Relaxed surfaces of InLiZn3S5 (P1)

Miller indices refer to the conventional cell with roughly a = 8.7 Å, b = 8.7 Å, c = 10.2 Å, alpha = 65.0°, beta = 65.0°, gamma = 90.0°. A slab's termination, or an adsorbate's site, needn't be the most stable one. Unless it was free, the lattice is the bulk crystal's, which may come from another functional.

A (3-14) slab (18 In, 18 Li, 90 S and 54 Zn atoms), relaxed in r2SCAN+rVV10 with the first 60 atoms held:
180
Lattice="15.959 0 0 -2.8262 19.9093 0 0 0 24.2383" pbc="T T F"
In 10.296 17.315 11.037
S 7.159 0.933 11.085
Zn 2.85 2.671 11.104
Li 14.99 6.652 11.147
S 8.985 10.42 11.101
Zn 11.328 10.56 11.135
S 11.758 12.87 11.073
Zn 7.486 14.6 11.136
Zn 0.919 15.994 11.134
S 7.892 16.906 11.116
S 10.793 19.709 11.138
Zn 9.486 1.258 11.217
Zn 12.209 4.021 11.219
S 3.287 4.976 11.167
Zn 5.584 5.363 11.172
S 12.646 6.281 11.179
S 6.008 7.651 11.207
S -0.57 9.023 11.182
In 1.87 9.157 11.174
S 2.468 11.635 11.159
Zn 4.934 11.974 11.185
Li -1.862 13.324 11.151
S 5.211 14.247 11.2
S -1.349 15.621 11.192
S 1.431 18.281 11.174
Zn 3.742 18.581 11.18
Li -2.784 19.893 11.227
S 0.537 2.321 11.259
S 9.914 3.562 11.251
In 8.421 8.052 11.268
S 3.678 1.643 13.049
In 6.082 2.052 12.97
S 0.119 5.58 13.018
Zn 11.769 7.318 13.038
S 1.945 15.066 13.035
S 4.718 17.517 13.006
S 10.396 0.358 13.125
Zn 12.664 0.731 13.067
S 13.176 3.019 13.107
Zn -0.472 3.319 13.114
S 6.579 4.446 13.071
S 12.206 9.622 13.101
Zn 14.503 10.01 13.106
S 5.606 10.927 13.113
Li 7.95 11.299 13.081
S -1.032 12.298 13.141
S 8.349 13.67 13.116
In 10.789 13.804 13.108
Zn 4.288 15.206 13.068
S 11.387 16.282 13.092
Zn -2.106 16.621 13.118
Li 7.057 17.971 13.084
S -1.829 18.894 13.133
Zn 0.445 19.247 13.07
Li 8.961 4.63 13.16
Zn 2.446 5.905 13.15
S 9.456 6.968 13.193
S 2.874 8.209 13.184
Zn 5.169 8.667 13.153
In 1.381 12.699 13.201
S 7.105 1.025 6.979
S 5.952 7.545 7
S 9.785 3.571 7.102
S 8.862 10.523 7.138
S 5.163 14.209 7.065
S 0.521 2.412 7.223
S 3.277 4.978 7.248
S 12.669 6.414 7.217
S -0.498 9.085 7.22
S 2.506 11.544 7.208
S 11.674 13.076 7.183
S -1.456 15.675 7.239
S 7.819 16.951 7.154
S 1.275 18.3 7.25
S 10.613 19.67 7.202
Li 12.091 4.164 7.39
Li 10.115 17.283 7.358
Li 11.229 10.802 7.479
In 8.11 8.345 7.562
Zn 9.185 1.486 7.71
Zn 14.738 7.003 7.689
Zn 1.621 9.51 7.724
Zn 13.737 13.593 7.723
Zn 7.198 14.876 7.69
In 3.61 18.784 7.716
In 15.682 0.157 7.788
Zn 2.69 2.901 7.836
Zn 5.407 5.52 7.774
Zn 4.689 12.207 7.801
Zn 0.624 16.181 7.808
Li 6.158 1.966 9.052
S 2.858 8.208 9.133
Li 5.179 8.629 9.104
Zn 8.03 11.387 9.141
In 1.374 12.678 9.055
Zn 10.809 13.866 9.118
Li 4.371 15.147 9.102
S 11.347 16.198 9.145
Zn 7.134 17.843 9.083
Zn 12.625 0.669 9.187
In 9.007 4.521 9.174
S 0.07 5.781 9.173
Zn 2.386 5.915 9.176
S 9.493 7.012 9.191
Zn 12.022 7.301 9.195
Zn 14.503 9.954 9.162
S -1.016 12.267 9.176
S 8.464 13.661 9.235
S 1.958 15.056 9.238
S 10.327 0.277 9.258
S 3.806 1.613 9.275
S 13.031 2.98 9.264
In 15.429 3.422 9.31
S 6.526 4.311 9.312
S 12.241 9.595 9.259
S 5.743 10.91 9.303
Zn -2.307 16.467 9.257
S -1.794 18.795 9.338
Zn 0.479 19.266 9.255
S 4.772 17.514 9.377
S 0.521 2.229 14.942
In -0.958 6.742 14.943
S 9.059 10.198 14.926
S 7.184 1.018 15.019
S 3.389 4.934 15.025
Zn 5.648 5.416 15.026
S 12.6 6.294 14.996
S 6.19 7.663 14.992
S -0.414 9.123 15.004
Zn 4.699 11.942 14.998
S 5.207 14.237 14.994
S -1.384 15.569 15.03
S 7.925 16.89 15.042
S 1.313 18.256 15.002
S 10.83 19.704 14.988
Zn -2.799 19.809 15.034
Zn 9.758 1.301 15.142
Li 2.833 2.636 15.144
S 9.93 3.594 15.05
Zn 12.209 3.983 15.064
S 11.783 12.862 15.128
Zn -1.876 13.3 15.143
Zn 7.542 14.601 15.123
In 3.746 18.448 15.057
Zn 8.575 7.919 15.186
Zn 11.407 10.518 15.156
S 2.401 11.632 15.157
Li 0.966 15.866 15.215
In 10.345 17.303 15.224
Li 1.956 9.278 15.256
In 15.236 3.546 16.532
Zn 8.852 4.956 16.463
Zn 2.355 6.305 16.47
Zn 4.916 8.791 16.497
Zn 14.275 10.328 16.538
In 7.791 11.518 16.482
Zn 3.969 15.343 16.538
Zn 13.449 16.861 16.494
Zn 6.825 18.196 16.541
Zn 0.176 19.498 16.508
In 5.812 2.307 16.643
Zn 1.205 12.971 16.624
Li 11.571 7.503 16.84
Li 12.504 0.811 16.86
Li 10.743 14.055 16.92
S 6.617 4.516 17.001
S 0.135 5.779 17.024
S 5.5 10.949 16.998
S -0.926 12.39 17.046
S -1.935 18.994 17.031
S 10.208 0.333 17.118
S 12.996 3.145 17.108
S 9.282 7.006 17.114
S 12.232 9.731 17.096
S 8.376 13.736 17.087
S 4.707 17.483 17.08
S 2.897 8.284 17.234
S 1.924 14.971 17.231
S 11.364 16.346 17.18
S 3.647 1.613 17.267

A (13-1) slab (18 In, 18 Li, 90 S and 54 Zn atoms), relaxed in r2SCAN+rVV10 with the first 60 atoms held:
180
Lattice="15.95 0 0 2.7779 19.9057 0 0 0 24.2554" pbc="T T F"
In 3.787 4.029 11.04
S 15.396 2.307 11.072
Zn 13.101 2.715 11.114
S 6.192 3.628 11.133
S 3.276 6.42 11.121
Li 16.847 6.628 11.136
S 9.743 7.547 11.096
Zn 7.432 7.98 11.127
S 7.047 10.248 11.143
S 13.585 11.603 11.143
Zn 11.268 11.965 11.111
S 7.904 17.027 11.095
Li 0.072 0.002 11.158
S 8.857 1.095 11.2
Zn 6.516 1.306 11.19
S 12.662 5.001 11.171
Zn 10.331 5.28 11.244
Zn 14.07 9.324 11.163
Zn 4.775 10.574 11.215
Li 17.774 13.317 11.162
S 10.893 14.273 11.21
Zn 15.053 15.714 11.165
S 17.346 15.652 11.181
Zn 5.569 17.291 11.182
S 14.528 18.147 11.17
In 12.022 18.591 11.18
S 5.179 19.56 11.177
S 16.366 8.958 11.281
S 4.191 12.854 11.278
In 8.487 14.662 11.28
S 12.155 1.767 13.03
S 6.475 6.953 13.007
Zn 4.18 7.36 13.049
In 10.816 8.675 12.975
S 16.772 12.192 13.031
Zn 2.347 16.61 13.045
S 5.647 0.391 13.115
Zn 3.354 0.453 13.1
Zn 9.821 2.031 13.117
S 2.829 2.887 13.105
In 16.273 3.331 13.115
S 9.43 4.3 13.112
Li 7.101 4.647 13.093
S 15.886 5.74 13.135
Zn 13.545 5.952 13.125
S 13.221 8.273 13.068
S 3.74 9.647 13.106
S 10.305 11.065 13.056
Li 7.926 11.273 13.071
Zn 14.461 12.626 13.062
Zn 5.149 13.969 13.098
S 14.076 14.893 13.078
S 4.664 16.249 13.078
Li 8.853 17.962 13.097
S 17.922 18.918 13.145
Zn 1.41 9.925 13.179
S 7.445 13.603 13.216
Zn 11.803 15.22 13.15
S 11.22 17.499 13.213
In 15.515 19.307 13.215
S 8.899 0.942 7.035
S 9.791 7.678 6.992
S 10.929 14.201 6.993
S 7.187 10.309 7.149
S 4.128 12.99 7.137
S 7.978 17.111 7.122
S 15.515 2.386 7.204
S 6.259 3.683 7.174
S 12.773 5.023 7.249
S 3.352 6.436 7.194
S 16.519 8.892 7.214
S 13.548 11.742 7.229
S 17.359 15.708 7.231
S 14.401 18.155 7.209
S 5.213 19.74 7.208
Li 3.953 4.121 7.353
Li 4.891 10.719 7.367
Li 5.625 17.477 7.416
In 8.753 14.942 7.571
Zn 0.364 0.332 7.721
Zn 6.863 1.61 7.695
In 10.441 5.536 7.745
Zn 7.692 8.217 7.699
Zn 2.048 13.612 7.69
Zn 12.235 18.85 7.696
Zn 13.443 2.907 7.782
Zn 1.282 6.698 7.824
In 14.259 9.517 7.776
Zn 11.351 12.165 7.807
Zn 15.241 16.105 7.807
Li 9.711 1.918 9.039
S 2.749 2.923 9.139
Zn 0.465 3.306 9.146
Zn 6.944 4.591 9.099
Zn 4.246 7.254 9.107
Li 10.654 8.628 9.07
Zn 7.908 11.028 9.144
Li 11.738 15.223 9.103
Zn 8.759 18.018 9.119
In 15.518 19.298 9.066
S 5.623 0.38 9.239
Zn 3.248 0.582 9.196
S 12.11 1.761 9.214
S 15.915 5.58 9.238
Zn 13.66 5.915 9.241
S 6.574 6.929 9.227
S 16.803 12.333 9.165
Zn 14.505 12.643 9.224
S 7.524 13.495 9.213
In 4.984 13.915 9.202
Zn 18.242 16.562 9.227
S 11.096 17.52 9.168
S 17.902 18.891 9.177
S 3.919 9.605 9.265
In 1.531 9.964 9.309
S 10.269 10.95 9.31
S 14.043 14.886 9.265
S 4.62 16.337 9.26
S 9.307 4.247 9.41
S 13.032 8.198 9.362
S 13.469 11.53 14.915
In 1.95 13.325 14.941
S 7.817 16.825 14.934
S 8.884 0.989 14.997
S 6.185 3.615 15.049
S 12.662 4.999 15.011
S 3.261 6.413 14.993
S 9.822 7.516 15.015
S 16.426 8.928 15.038
S 6.954 10.345 15.041
Zn 11.186 12.011 15.009
S 4.342 12.918 15.019
S 10.706 14.272 14.986
S 17.307 15.704 15
S 5.162 19.539 15.013
Zn 6.517 1.308 15.059
Zn 10.369 5.075 15.063
Zn 0.938 6.644 15.094
In 7.24 7.92 15.133
Zn 4.588 10.579 15.128
Li 14.944 15.945 15.117
Zn 5.452 17.228 15.123
Zn 12.188 18.638 15.063
Zn 2.892 19.859 15.145
S 15.449 2.252 15.156
Li 13.07 2.644 15.225
In 3.768 4.015 15.23
Li 14.122 9.219 15.164
Zn 8.306 14.568 15.205
S 14.469 18.264 15.171
Zn 10.131 2.152 16.53
Zn 13.861 6.179 16.488
Zn 1.748 10.08 16.477
Zn 8.103 11.617 16.507
In 14.665 12.893 16.508
Zn 11.899 15.471 16.471
Zn 2.623 16.928 16.517
In 9.04 18.185 16.483
Zn 0.674 3.618 16.572
Zn 7.375 4.825 16.556
In 11.105 8.861 16.642
Zn 15.697 19.609 16.626
Li 3.363 0.771 16.84
Li 4.281 7.479 16.928
Li 5.342 14.14 16.875
S 9.495 4.288 17.03
S 15.99 5.729 17.034
S 10.314 11.094 17.004
S 16.943 12.254 17.042
S 11.345 17.598 17.018
S 17.819 18.992 17.032
S 5.739 0.498 17.091
S 3.819 9.784 17.108
S 4.675 16.368 17.063
S 12.168 1.682 17.227
S 2.754 3.065 17.198
S 6.619 6.852 17.19
S 7.651 13.657 17.152
S 13.962 15.029 17.233
S 13.28 8.237 17.274

A (423) slab (18 In, 18 Li, 90 S and 54 Zn atoms), relaxed in r2SCAN+rVV10 with the first 60 atoms held:
180
Lattice="16.4234 0 0 -0.0165 19.3383 0 0 0 24.2744" pbc="T T F"
S 4.138 9.594 11.039
Zn 16.415 0.047 11.128
In 11.032 3.949 11.149
In 16.328 7.695 11.058
Li 0 11.581 11.127
S 9.601 13.534 11.05
Zn 5.428 15.408 11.135
Zn 10.923 15.471 11.102
S 15.017 17.5 11.118
Zn 5.467 0.005 11.184
S 9.634 1.822 11.17
S 4.125 1.911 11.157
S 15.039 1.926 11.179
Zn 5.426 3.863 11.16
S 15.008 5.644 11.204
S 4.127 5.763 11.218
S 9.552 5.897 11.17
Zn 5.437 7.647 11.22
Zn 10.987 7.758 11.171
S 14.946 9.704 11.156
Li 5.43 11.614 11.15
Li 10.98 11.59 11.226
S 14.943 13.448 11.194
S 4.064 13.555 11.201
S 4.176 17.387 11.233
S 9.615 17.36 11.176
Zn 11.071 19.139 11.191
Zn 0.035 3.792 11.273
S 9.604 9.641 11.302
In 16.334 15.45 11.295
Zn 2.723 1.931 13.036
In 8.111 13.493 12.992
S 12.345 15.392 12.973
S 1.384 19.333 12.985
S 12.287 0.015 13.135
Zn 13.652 1.868 13.07
S 1.414 3.821 13.11
S 6.817 3.96 13.052
Zn 2.871 5.599 13.125
Zn 8.198 5.845 13.062
Zn 13.673 5.804 13.118
S 1.417 7.62 13.104
S 6.823 7.724 13.113
S 12.332 7.71 13.092
In 2.816 9.748 13.083
Zn 13.632 9.661 13.094
S 6.791 11.443 13.138
S 1.335 11.695 13.104
Zn 2.77 13.556 13.105
S 6.729 15.502 13.091
Li 8.207 17.379 13.062
Li 13.636 17.412 13.085
S 6.726 19.246 13.128
In 8.134 1.91 13.229
S 12.399 3.848 13.167
Zn 8.241 9.59 13.207
S 12.334 11.561 13.152
Zn 13.644 13.446 13.154
S 1.388 15.44 13.236
Li 2.764 17.388 13.16
S 9.599 5.813 7.031
S 15.018 5.914 7.035
S 9.55 1.972 7.109
S 4.047 5.805 7.082
S 4.073 17.245 7.076
S 14.848 17.451 7.136
S 4.005 1.939 7.232
S 14.863 1.921 7.204
S 9.524 9.527 7.216
S 4.072 9.641 7.213
S 14.969 9.68 7.219
S 9.489 13.639 7.202
S 9.415 17.345 7.209
S 14.928 13.333 7.256
S 4.072 13.476 7.262
Li 5.289 19.329 7.349
Li 16.249 0.05 7.402
Li 10.731 19.285 7.461
Zn 10.566 3.908 7.632
In 15.963 15.457 7.64
Zn 4.982 3.885 7.696
Zn 5.04 7.653 7.725
Zn 16.084 7.764 7.66
In 16.076 3.893 7.753
Zn 10.7 7.538 7.782
Zn 5.103 11.537 7.777
In 10.612 11.611 7.783
Zn 5.144 15.394 7.773
Zn 10.586 15.6 7.795
Zn 16.151 11.467 7.866
In 8.114 1.892 9.036
Li 8.263 5.746 9.031
Zn 2.839 1.935 9.15
S 12.359 3.811 9.102
Li 2.842 5.77 9.14
Li 13.676 5.813 9.095
S 1.407 7.731 9.112
Zn 2.749 9.653 9.108
In 2.897 17.57 9.145
S 1.342 0.092 9.228
Zn 13.695 1.835 9.203
S 6.741 3.917 9.237
Zn 13.707 9.586 9.16
S 6.866 11.689 9.215
Zn 2.875 13.384 9.224
Zn 13.65 13.545 9.245
Zn 8.171 13.619 9.169
S 1.429 15.381 9.245
S 12.359 15.468 9.228
Zn 8.339 17.424 9.208
Zn 13.666 17.488 9.165
S 6.742 7.586 9.269
S 12.33 7.755 9.286
In 8.123 9.572 9.335
S 1.45 11.573 9.262
S 12.437 11.574 9.328
S 6.849 15.491 9.284
S 6.78 19.183 9.273
S 12.314 19.317 9.258
S 1.429 3.84 9.395
S 4.205 1.868 14.886
S 9.639 5.797 14.893
S 15 1.993 15.011
S 4.124 5.794 15.045
S 9.624 9.625 15.037
S 14.995 9.781 15.004
S 9.621 13.408 15.031
S 4.131 13.495 15.034
S 15.063 13.5 15.004
Zn 5.388 15.441 15.034
In 11.023 15.512 15.037
S 15.042 17.232 15.015
S 9.579 17.491 15.02
In 16.332 19.306 14.959
Zn 11.044 0.031 15.092
Li 0.043 3.906 15.13
Li 5.5 3.868 15.138
S 14.948 5.713 15.054
Zn 5.486 7.703 15.079
Zn 11.025 7.765 15.108
S 4.162 9.634 15.13
Zn 11.206 11.278 15.145
Zn 5.48 11.53 15.109
Zn 0.074 11.571 15.134
S 4.158 17.374 15.054
Zn 5.47 19.266 15.119
S 9.628 1.9 15.18
Li 11.024 3.87 15.225
In 16.314 7.746 15.237
Zn 0.018 15.354 15.178
In 2.473 2.013 16.535
Zn 13.295 1.963 16.549
Zn 2.435 5.818 16.527
In 7.871 5.75 16.544
Zn 13.354 13.414 16.505
Zn 2.338 13.473 16.501
Zn 2.441 17.269 16.461
Zn 7.859 17.494 16.458
Zn 13.359 17.454 16.51
Zn 7.873 1.874 16.617
Zn 13.177 5.74 16.59
In 7.748 13.489 16.653
Li 8.084 9.586 16.814
Li 2.516 9.698 16.91
Li 13.406 9.669 16.89
S 12.188 7.666 17.036
S 6.71 15.609 17.038
S 12.274 19.317 17.047
S 6.656 7.719 17.08
S 6.631 11.495 17.143
S 1.248 11.649 17.058
S 12.153 11.689 17.137
S 1.333 15.44 17.067
S 12.38 15.464 17.072
S 1.329 19.224 17.051
S 6.723 19.314 17.073
S 6.791 3.721 17.226
S 12.301 3.795 17.225
S 1.327 7.654 17.171
S 1.357 3.947 17.257
